Relaxed surfaces of MgAl2O4 (P4122)

Miller indices refer to the conventional cell with roughly a = 5.7 Å, c = 8.0 Å. A slab's termination, or an adsorbate's site, needn't be the most stable one. Unless it was free, the lattice is the bulk crystal's, which may come from another functional.

A (110) slab (24 Al, 12 Mg and 48 O atoms), relaxed in r2SCAN:
84
Lattice="8.006 0 0 0 8.0516 0 0 0 26.3974" pbc="T T F"
O 7.951 0.854 8
O 5.975 7.199 7.998
O 2.003 2.846 8.105
Mg 0.058 3.076 8.129
Mg 5.855 4.976 8.129
O 3.911 5.206 8.104
O 3.968 0.758 8.169
O 6.078 2.888 8.212
O 7.841 5.163 8.213
O 1.947 7.292 8.169
Al 1.97 1.063 8.329
Al 3.935 6.988 8.329
Al 5.982 1.005 8.357
Al 7.934 7.046 8.357
Al 2.956 4.026 9.08
O 1.918 1.043 10.144
O 5.887 1.213 10.136
O 0.026 6.839 10.136
O 3.995 7.008 10.144
Mg 3.917 1.024 10.248
O 4.032 3.091 10.224
Al 5.946 3.051 10.177
O 7.883 3.118 10.189
O 6.036 4.934 10.189
O 1.881 4.961 10.224
Al 7.974 5 10.177
Mg 1.996 7.028 10.25
Al 0.936 2.066 11.215
Al 4.977 5.986 11.214
Mg 5.965 0.994 12.127
O 5.856 3.061 12.098
O 0.057 4.991 12.098
Mg 7.954 7.058 12.128
O 3.908 1.128 12.228
Al 3.948 3.027 12.209
O 2.047 3.114 12.195
O 3.866 4.938 12.195
Al 1.965 5.024 12.21
O 2.005 6.923 12.229
O 7.992 1.019 12.289
O 5.927 7.033 12.289
Al 2.957 0 13.234
Al 6.96 4.026 13.163
O 3.989 3.007 14.108
O 1.924 5.045 14.109
O 6.05 0.912 14.203
Al 7.951 0.999 14.188
O 7.911 2.897 14.169
O 6.008 5.154 14.169
Al 5.968 7.053 14.188
O 7.869 7.139 14.203
O 1.853 0.965 14.299
Mg 1.962 3.032 14.27
Mg 3.951 5.02 14.27
O 4.06 7.086 14.299
Al 4.939 1.96 15.183
Al 0.974 6.091 15.183
Mg 7.92 3.002 16.15
Mg 5.999 5.049 16.148
O 0.029 0.935 16.173
O 3.88 0.908 16.209
Al 1.943 0.975 16.221
O 2.033 7.144 16.209
Al 3.971 7.077 16.221
O 5.884 7.116 16.173
O 1.884 2.813 16.261
O 5.921 2.982 16.253
O 7.998 5.07 16.254
O 4.029 5.238 16.261
Al 6.96 0 17.318
Al 1.979 3.021 18.041
Al 3.931 5.031 18.041
Al 5.973 2.963 18.068
Al 7.938 5.089 18.069
O 2.075 1.138 18.185
O 7.971 3.268 18.229
O 5.95 4.785 18.229
O 3.838 6.914 18.185
Mg 4.061 0.949 18.268
O 6.006 1.18 18.292
O 7.914 6.872 18.293
Mg 1.852 7.101 18.268
O 3.948 3.171 18.398
O 1.972 4.878 18.399

A (110) slab (24 Al, 12 Mg and 48 O atoms), relaxed in r2SCAN with the first 28 atoms held:
84
Lattice="8.006 0 0 0 8.0516 0 0 0 25.4849" pbc="T T F"
Al 1.001 2.049 11.186
Al 5.004 6.003 11.186
O 5.91 3.042 12.098
O 0.095 5.01 12.098
Mg 6.005 0.995 12.181
O 3.958 1.112 12.21
Al 4.003 3.006 12.205
O 2.096 3.113 12.17
O 3.908 4.938 12.17
Al 2.002 5.045 12.205
O 2.047 6.94 12.21
Mg 0 7.056 12.181
O 0.045 1.024 12.297
O 5.959 7.028 12.297
Al 3.002 0 13.235
Al 7.005 4.026 13.163
O 4.048 3.002 14.1
O 1.956 5.05 14.1
O 6.099 0.913 14.228
Al 0 1.02 14.192
O 7.961 2.914 14.188
Mg 2.002 3.031 14.216
Mg 4.003 5.021 14.216
O 6.05 5.137 14.188
Al 6.005 7.032 14.192
O 7.911 7.139 14.228
O 1.907 0.984 14.299
O 4.098 7.068 14.299
Al 4.957 1.972 7.222
Al 1.048 6.08 7.222
O 3.849 0.858 8.096
O 0.154 0.952 8.071
O 2.071 2.874 8.132
Mg 0.058 2.957 8.119
Mg 5.946 5.095 8.119
O 3.934 5.177 8.132
O 5.851 7.1 8.071
O 2.155 7.193 8.096
O 6.001 3.048 8.176
O 0.003 5.004 8.176
Al 1.95 1.062 8.32
Al 4.054 6.99 8.32
Al 7.005 0 9.072
Al 3.002 4.026 9.137
O 1.982 1.013 10.124
O 6.045 1.133 10.108
O 7.965 6.919 10.108
O 4.023 7.039 10.124
Mg 4.014 1.002 10.23
O 4.111 3.046 10.213
Al 6.015 3.02 10.177
O 7.917 3.111 10.166
O 6.093 4.941 10.166
O 1.894 5.006 10.213
Al 7.996 5.031 10.177
Mg 1.99 7.049 10.23
Al 4.982 1.951 15.194
Al 1.022 6.101 15.194
O 3.92 0.927 16.154
O 0.084 0.995 16.155
Mg 0.013 3.021 16.206
O 5.979 3.005 16.221
O 0.026 5.047 16.221
Mg 5.992 5.03 16.206
O 2.085 7.124 16.154
O 5.921 7.056 16.155
Al 2.017 1.007 16.317
O 2.019 2.924 16.274
O 3.985 5.128 16.274
Al 3.988 7.045 16.317
Al 7.005 0 17.288
Al 3.002 4.026 17.366
Al 5.824 2.834 18.004
Al 0.181 5.218 18.004
O 2.088 0.896 18.124
O 3.916 7.156 18.124
O 6.04 1.124 18.237
O 7.97 6.928 18.237
Mg 4.016 1.027 18.329
O 4.127 3.038 18.309
O 1.878 5.014 18.309
Mg 1.988 7.024 18.329
O 7.554 3.47 18.364
O 6.456 4.581 18.364

A (001) slab (32 Al, 16 Mg and 64 O atoms), relaxed in r2SCAN with the first 54 atoms held:
112
Lattice="5.6933 0 0 0 11.3867 0 0 0 30.3321" pbc="T T F"
O 4.188 2.897 12.069
O 1.51 5.631 12.118
O 4.188 8.591 12.069
O 1.51 11.325 12.118
Mg 0 4.286 12.164
Al 2.847 4.289 12.164
O 4.183 5.631 12.209
Mg 0 9.979 12.164
Al 2.847 9.982 12.164
O 4.183 11.325 12.209
O 1.506 2.897 12.259
O 1.506 8.591 12.259
Al 4.245 1.449 13.165
Al 4.245 7.142 13.165
O 0.062 1.51 14.12
O 2.796 4.188 14.07
O 0.062 7.203 14.12
O 2.796 9.881 14.07
Mg 1.408 0 14.165
Al 1.405 2.847 14.165
O 0.062 4.183 14.211
Mg 1.408 5.693 14.165
Al 1.405 8.54 14.165
O 0.062 9.877 14.211
O 2.796 1.506 14.26
O 2.796 7.199 14.26
Al 4.245 4.245 15.166
Al 4.245 9.938 15.166
O 4.183 0.062 16.121
O 1.506 2.796 16.072
O 4.183 5.755 16.121
O 1.506 8.489 16.072
O 1.51 0.062 16.212
Mg 0 1.408 16.167
Al 2.847 1.405 16.167
O 1.51 5.755 16.212
Mg 0 7.101 16.167
Al 2.847 7.098 16.167
O 4.188 2.796 16.262
O 4.188 8.489 16.262
Al 1.449 4.245 17.168
Al 1.449 9.938 17.168
O 2.897 1.506 18.073
O 5.631 4.183 18.123
O 2.897 7.199 18.073
O 5.631 9.877 18.123
Mg 4.286 0 18.168
O 5.631 1.51 18.214
Al 4.289 2.847 18.168
Mg 4.286 5.693 18.168
O 5.631 7.203 18.214
Al 4.289 8.54 18.168
O 2.897 4.188 18.263
O 2.897 9.881 18.263
O 4.158 0.082 8.03
O 1.732 8.622 8.027
Mg 0.048 1.416 8.114
O 1.533 2.682 8.052
O 4.176 6.033 8.055
Mg 0.027 7.124 8.058
Al 3.234 9.993 8.064
O 1.665 11.249 8.132
O 1.48 5.82 8.201
Al 2.848 1.508 8.317
O 4.226 2.602 8.3
Al 2.796 7.022 8.308
O 4.265 8.59 8.256
Al 1.486 4.215 9.008
Al 1.186 9.898 9.207
Mg 4.351 5.633 10.003
O 2.879 1.46 10.149
Al 4.342 2.881 10.08
O 0.003 4.167 10.087
O 2.91 7.222 10.139
O 2.851 9.903 10.099
Mg 4.283 0.091 10.231
O 5.674 1.456 10.212
O 2.917 4.187 10.216
O 5.685 7.256 10.185
Al 4.301 8.463 10.195
O 5.497 9.905 10.192
Al 1.444 1.466 11.191
Al 1.453 7.116 11.184
Al 1.448 1.436 19.153
Al 1.451 7.126 19.155
O 4.16 3.018 20.149
O 1.484 5.639 20.146
O 4.201 8.558 20.089
Mg 0.088 9.923 20.064
Al 2.868 9.963 20.146
O 1.537 11.337 20.115
O 1.454 2.869 20.218
Mg 5.677 4.33 20.167
Al 2.848 4.362 20.16
O 1.538 8.595 20.225
O 4.256 11.147 20.228
O 4.169 5.691 20.251
Al 4.207 7.179 21.304
Al 4.222 2.67 21.967
Al 1.471 2.872 22.027
Al 4.436 11.053 22.002
O 2.743 4.149 22.056
Al 1.361 8.484 22.053
O 2.881 10.106 22.11
Mg 1.467 0.124 22.16
Mg 1.446 5.76 22.217
O 0.071 7.21 22.175
O 0.2 9.959 22.196
O 0.001 3.82 22.269
O 2.714 7.302 22.296
O 5.321 1.208 22.353
O 2.676 1.659 22.48
